Relaxed surfaces of PrCu2Al (Cmcm)

Miller indices refer to the conventional cell with roughly a = 4.2 Å, b = 18.0 Å, c = 4.2 Å. A slab's termination, or an adsorbate's site, needn't be the most stable one. Unless it was free, the lattice is the bulk crystal's, which may come from another functional.

A (131) slab (8 Al, 16 Cu and 8 Pr atoms), relaxed in r2SCAN with the first 16 atoms held:
32
Lattice="5.9725 0 0 -1.5876 9.7449 0 0 0 25.0462" pbc="T T F"
Al 3.56 8.699 10.432
Cu 3.623 2.939 10.813
Pr 2.161 0.086 11.017
Cu -0.888 6.946 11.205
Cu 2.098 6.915 11.189
Pr 0.636 4.03 11.377
Cu 5.147 1.178 11.582
Al 3.623 5.162 11.963
Al 0.636 7.327 13.083
Cu 0.699 1.567 13.464
Pr 3.623 8.459 13.669
Cu -0.825 5.543 13.841
Cu 2.161 5.574 13.857
Pr 3.686 2.658 14.029
Cu 0.636 9.55 14.234
Al 0.699 3.79 14.615
Al 2.067 0.285 7.835
Pr 5.034 1.502 8.504
Cu 0.522 4.328 8.51
Cu -1.132 8.366 8.459
Cu 2.169 8.378 8.501
Pr 3.518 5.5 8.793
Cu 2.059 2.501 8.943
Al 0.532 6.706 9.229
Al 3.727 5.783 15.817
Cu 3.788 0.243 16.103
Pr 0.741 6.989 16.253
Pr 0.813 1.242 16.542
Cu 2.09 4.111 16.545
Cu 3.736 8.161 16.536
Cu -0.582 4.123 16.587
Al 3.78 2.459 17.211

A (131) slab (8 Al, 16 Cu and 8 Pr atoms), relaxed in r2SCAN with the first 16 atoms held:
32
Lattice="5.9725 0 0 -1.5876 9.7449 0 0 0 25.0462" pbc="T T F"
Al 2.067 0.285 6.585
Cu -1.132 8.366 7.209
Pr 5.034 1.502 7.254
Cu 0.522 4.328 7.26
Cu 2.169 8.378 7.251
Pr 3.518 5.5 7.543
Cu 2.059 2.501 7.693
Al 0.532 6.706 7.979
Al 3.56 8.699 9.182
Cu 3.623 2.939 9.563
Pr 2.161 0.086 9.767
Cu 2.098 6.915 9.939
Cu -0.888 6.946 9.955
Pr 0.636 4.03 10.127
Cu 5.147 1.178 10.332
Al 3.623 5.162 10.713
Al 0.771 7.236 11.878
Cu 0.664 1.548 12.33
Pr 3.744 8.43 12.388
Cu -0.875 5.606 12.503
Pr 3.617 2.546 12.613
Cu 2.391 5.461 12.826
Cu 0.725 9.454 13.064
Al 0.492 3.859 13.473
Cu 4.104 0.233 14.78
Al 4.188 5.519 14.751
Pr 1.105 7.003 15.034
Cu 2.302 4.065 15.081
Cu 4.098 8.051 15.204
Pr 1.072 1.202 15.309
Al 4.142 2.607 15.721
Cu -0.012 4.136 15.834

A (131) slab with H2O added as an adsorbate (16 Al, 32 Cu, 2 H, 1 O and 16 Pr atoms), relaxed in r2SCAN with the first 32 atoms held:
67
Lattice="4.3849 9.7449 0 -11.945 0 0 0 0 25.0462" pbc="T T F"
Al -9.878 0.285 6.585
Al -3.906 0.285 6.585
Cu -7.105 8.366 7.209
Cu -1.132 8.366 7.209
Pr -6.911 1.502 7.254
Pr -0.939 1.502 7.254
Cu -5.45 4.328 7.26
Cu 0.522 4.328 7.26
Cu -3.804 8.378 7.251
Cu 2.169 8.378 7.251
Pr -8.427 5.5 7.543
Pr -2.455 5.5 7.543
Cu -9.886 2.501 7.693
Cu -3.914 2.501 7.693
Al -5.441 6.706 7.979
Al 0.532 6.706 7.979
Al -2.413 8.699 9.182
Al 3.56 8.699 9.182
Cu -8.322 2.939 9.563
Cu -2.35 2.939 9.563
Pr -9.784 0.086 9.767
Pr -3.812 0.086 9.767
Cu -3.875 6.915 9.939
Cu 2.098 6.915 9.939
Cu -6.861 6.946 9.955
Cu -0.888 6.946 9.955
Pr -5.336 4.03 10.127
Pr 0.636 4.03 10.127
Cu -6.798 1.178 10.332
Cu -0.825 1.178 10.332
Al -8.322 5.162 10.713
Al -2.35 5.162 10.713
Al -5.202 7.23 11.88
Al 0.77 7.225 11.888
Cu -5.314 1.529 12.338
Cu 0.634 1.531 12.363
Pr -2.23 8.426 12.37
Pr 3.748 8.405 12.371
Cu -6.838 5.581 12.514
Cu -0.883 5.592 12.516
Pr -8.347 2.539 12.592
Pr -2.37 2.552 12.592
Cu -3.6 5.448 12.826
Cu 2.402 5.462 12.843
Cu -5.247 9.445 13.067
Cu 0.748 9.456 13.05
Al -5.498 3.815 13.5
Al 0.484 3.853 13.507
Cu -1.731 0.31 14.658
Cu -7.816 0.225 14.761
Al -1.78 5.481 14.774
Al -7.752 5.556 14.776
Pr -4.854 6.993 15.04
Cu -3.663 4.02 15.077
Cu -9.612 4.075 15.08
Pr 1.078 7.058 15.077
Cu -1.912 8.007 15.155
Cu -7.806 8.086 15.193
Pr -4.859 1.126 15.348
Pr -10.813 1.203 15.326
Al -7.743 2.598 15.671
Al -1.756 2.622 15.683
Cu -5.964 4.154 15.853
Cu 0.042 4.177 15.878
H 1.837 9.481 16.786
O 0.955 9.066 16.98
H 0.892 8.967 17.939

A (131) slab with H2O added as an adsorbate (16 Al, 32 Cu, 2 H, 1 O and 16 Pr atoms), relaxed in r2SCAN with the first 32 atoms held:
67
Lattice="4.3849 9.7449 0 -11.945 0 0 0 0 25.0462" pbc="T T F"
Al -9.878 0.285 6.585
Al -3.906 0.285 6.585
Cu -7.105 8.366 7.209
Cu -1.132 8.366 7.209
Pr -6.911 1.502 7.254
Pr -0.939 1.502 7.254
Cu -5.45 4.328 7.26
Cu 0.522 4.328 7.26
Cu -3.804 8.378 7.251
Cu 2.169 8.378 7.251
Pr -8.427 5.5 7.543
Pr -2.455 5.5 7.543
Cu -9.886 2.501 7.693
Cu -3.914 2.501 7.693
Al -5.441 6.706 7.979
Al 0.532 6.706 7.979
Al -2.413 8.699 9.182
Al 3.56 8.699 9.182
Cu -8.322 2.939 9.563
Cu -2.35 2.939 9.563
Pr -9.784 0.086 9.767
Pr -3.812 0.086 9.767
Cu -3.875 6.915 9.939
Cu 2.098 6.915 9.939
Cu -6.861 6.946 9.955
Cu -0.888 6.946 9.955
Pr -5.336 4.03 10.127
Pr 0.636 4.03 10.127
Cu -6.798 1.178 10.332
Cu -0.825 1.178 10.332
Al -8.322 5.162 10.713
Al -2.35 5.162 10.713
Al -5.205 7.246 11.873
Al 0.768 7.238 11.876
Cu -5.321 1.544 12.335
Cu 0.659 1.542 12.331
Pr -2.23 8.419 12.388
Pr 3.739 8.425 12.382
Cu -6.842 5.605 12.5
Cu -0.868 5.594 12.502
Pr -8.348 2.542 12.591
Pr -2.364 2.553 12.613
Cu -3.607 5.457 12.819
Cu 2.38 5.459 12.819
Cu -5.257 9.455 13.073
Cu 0.728 9.457 13.058
Al -5.519 3.845 13.505
Al 0.487 3.838 13.483
Al -7.754 5.51 14.75
Al -1.793 5.537 14.745
Cu -1.863 0.239 14.767
Cu -7.835 0.251 14.758
Pr -4.861 7.02 15.028
Pr 1.112 6.997 15.032
Cu -9.646 4.065 15.075
Cu -3.668 4.072 15.067
Cu -7.835 8.051 15.185
Cu -1.861 8.07 15.204
Pr -4.884 1.201 15.305
Pr -10.88 1.193 15.415
Al -7.75 2.642 15.653
Al -1.827 2.622 15.725
Cu -0.023 4.166 15.838
Cu -5.953 4.178 15.884
O -10.628 1.653 17.951
H 0.63 2.339 18.021
H -9.796 2.126 18.088

A (131) slab with NH3 added as an adsorbate (16 Al, 32 Cu, 3 H, 1 N and 16 Pr atoms), relaxed in r2SCAN with the first 32 atoms held:
68
Lattice="4.3849 9.7449 0 -11.945 0 0 0 0 25.0462" pbc="T T F"
Al -9.878 0.285 6.585
Al -3.906 0.285 6.585
Cu -7.105 8.366 7.209
Cu -1.132 8.366 7.209
Pr -6.911 1.502 7.254
Pr -0.939 1.502 7.254
Cu -5.45 4.328 7.26
Cu 0.522 4.328 7.26
Cu -3.804 8.378 7.251
Cu 2.169 8.378 7.251
Pr -8.427 5.5 7.543
Pr -2.455 5.5 7.543
Cu -9.886 2.501 7.693
Cu -3.914 2.501 7.693
Al -5.441 6.706 7.979
Al 0.532 6.706 7.979
Al -2.413 8.699 9.182
Al 3.56 8.699 9.182
Cu -8.322 2.939 9.563
Cu -2.35 2.939 9.563
Pr -9.784 0.086 9.767
Pr -3.812 0.086 9.767
Cu -3.875 6.915 9.939
Cu 2.098 6.915 9.939
Cu -6.861 6.946 9.955
Cu -0.888 6.946 9.955
Pr -5.336 4.03 10.127
Pr 0.636 4.03 10.127
Cu -6.798 1.178 10.332
Cu -0.825 1.178 10.332
Al -8.322 5.162 10.713
Al -2.35 5.162 10.713
Al -5.193 7.223 11.883
Al 0.781 7.213 11.893
Cu -5.286 1.548 12.311
Cu 0.686 1.553 12.306
Pr -2.219 8.428 12.385
Pr 3.752 8.428 12.381
Cu -6.846 5.599 12.504
Cu -0.889 5.604 12.51
Pr -8.302 2.542 12.61
Pr -2.332 2.548 12.621
Cu -3.564 5.458 12.837
Cu 2.429 5.47 12.851
Cu -5.229 9.449 13.048
Cu 0.752 9.444 13.049
Al -5.464 3.867 13.476
Al 0.524 3.885 13.452
Cu -7.837 0.222 14.777
Cu -1.863 0.202 14.781
Al -7.74 5.507 14.759
Al -1.782 5.511 14.766
Pr -4.854 6.993 15.038
Cu -3.659 4.046 15.096
Cu -9.634 4.053 15.086
Pr 1.103 6.982 15.148
Cu -7.808 8.043 15.188
Cu -1.87 8.042 15.208
Pr -10.862 1.201 15.272
Pr -4.899 1.191 15.269
Al -7.798 2.596 15.733
Al -1.846 2.553 15.753
Cu -5.977 4.127 15.845
Cu -0.027 4.084 15.807
H 2.438 6.159 17.744
N 1.745 6.904 17.724
H 2.196 7.738 18.085
H 1.006 6.642 18.367
